Relaxed structures from a DFT study of Ga on Ru's site in Ru (P63/mmc)

They can include metastable forms and reference structures, such as a clean host or a free molecule. Learned potentials proposed many of the starting structures, and made any amorphous part.

A periodic cell (GaRu95), relaxed in PBEsol:
96
Lattice="10.764 0 0 -5.382 9.3219 0 0 0 12.7418" pbc="T T T"
Ga 0.003 1.555 1.057
Ru 2.718 1.559 1.057
Ru 5.386 1.553 1.057
Ru 8.053 1.559 1.057
Ru -1.357 3.904 1.057
Ru 1.365 3.904 1.057
Ru 4.039 3.885 1.057
Ru 6.732 3.885 1.057
Ru -2.686 6.217 1.057
Ru 0.004 6.216 1.057
Ru 2.693 6.217 1.056
Ru 5.386 6.217 1.057
Ru -4.025 8.524 1.057
Ru -1.342 8.546 1.056
Ru 1.349 8.546 1.057
Ru 4.032 8.524 1.056
Ru 1.353 0.776 3.208
Ru 4.041 0.78 3.184
Ru 6.73 0.78 3.184
Ru 9.418 0.776 3.209
Ru 0.004 3.114 3.208
Ru 2.696 3.109 3.182
Ru 5.386 3.11 3.184
Ru 8.075 3.109 3.182
Ru -1.344 5.439 3.184
Ru 1.351 5.438 3.184
Ru 4.041 5.439 3.183
Ru 6.73 5.439 3.184
Ru -2.689 7.768 3.184
Ru 0.004 7.77 3.181
Ru 2.696 7.768 3.184
Ru 5.386 7.768 3.181
Ru 0.004 1.555 5.3
Ru 2.698 1.553 5.306
Ru 5.386 1.554 5.305
Ru 8.074 1.553 5.306
Ru -1.342 3.889 5.306
Ru 1.349 3.889 5.306
Ru 4.038 3.884 5.302
Ru 6.734 3.884 5.302
Ru -2.687 6.216 5.305
Ru 0.004 6.216 5.304
Ru 2.694 6.216 5.305
Ru 5.386 6.219 5.302
Ru -4.03 8.545 5.306
Ru -1.342 8.546 5.303
Ru 1.349 8.546 5.304
Ru 4.037 8.545 5.306
Ru 1.348 0.779 7.427
Ru 4.041 0.782 7.428
Ru 6.731 0.782 7.427
Ru 9.423 0.779 7.428
Ru 0.004 3.107 7.428
Ru 2.694 3.108 7.428
Ru 5.386 3.11 7.428
Ru 8.077 3.108 7.428
Ru -1.345 5.438 7.427
Ru 1.352 5.438 7.428
Ru 4.041 5.439 7.427
Ru 6.73 5.439 7.428
Ru -2.69 7.767 7.428
Ru 0.004 7.769 7.428
Ru 2.697 7.767 7.428
Ru 5.386 7.77 7.428
Ru 2.697 1.553 9.55
Ru 8.074 1.553 9.55
Ru -1.342 3.889 9.55
Ru 1.349 3.889 9.55
Ru 2.694 6.216 9.55
Ru -4.03 8.545 9.55
Ru 4.037 8.545 9.549
Ru 0.004 1.555 9.555
Ru 5.386 1.554 9.55
Ru 4.038 3.884 9.553
Ru 6.734 3.884 9.553
Ru -2.687 6.216 9.55
Ru 0.003 6.216 9.552
Ru 5.386 6.219 9.553
Ru -1.342 8.546 9.552
Ru 1.349 8.546 9.552
Ru 1.353 0.776 11.647
Ru 9.418 0.776 11.647
Ru 0.004 3.113 11.647
Ru 4.041 0.78 11.671
Ru 6.73 0.78 11.671
Ru 2.696 3.109 11.674
Ru 5.386 3.11 11.672
Ru 8.075 3.109 11.674
Ru -1.344 5.439 11.671
Ru 1.351 5.439 11.671
Ru 4.041 5.438 11.671
Ru 6.73 5.439 11.672
Ru -2.689 7.768 11.671
Ru 0.004 7.769 11.674
Ru 2.696 7.768 11.671
Ru 5.385 7.768 11.674
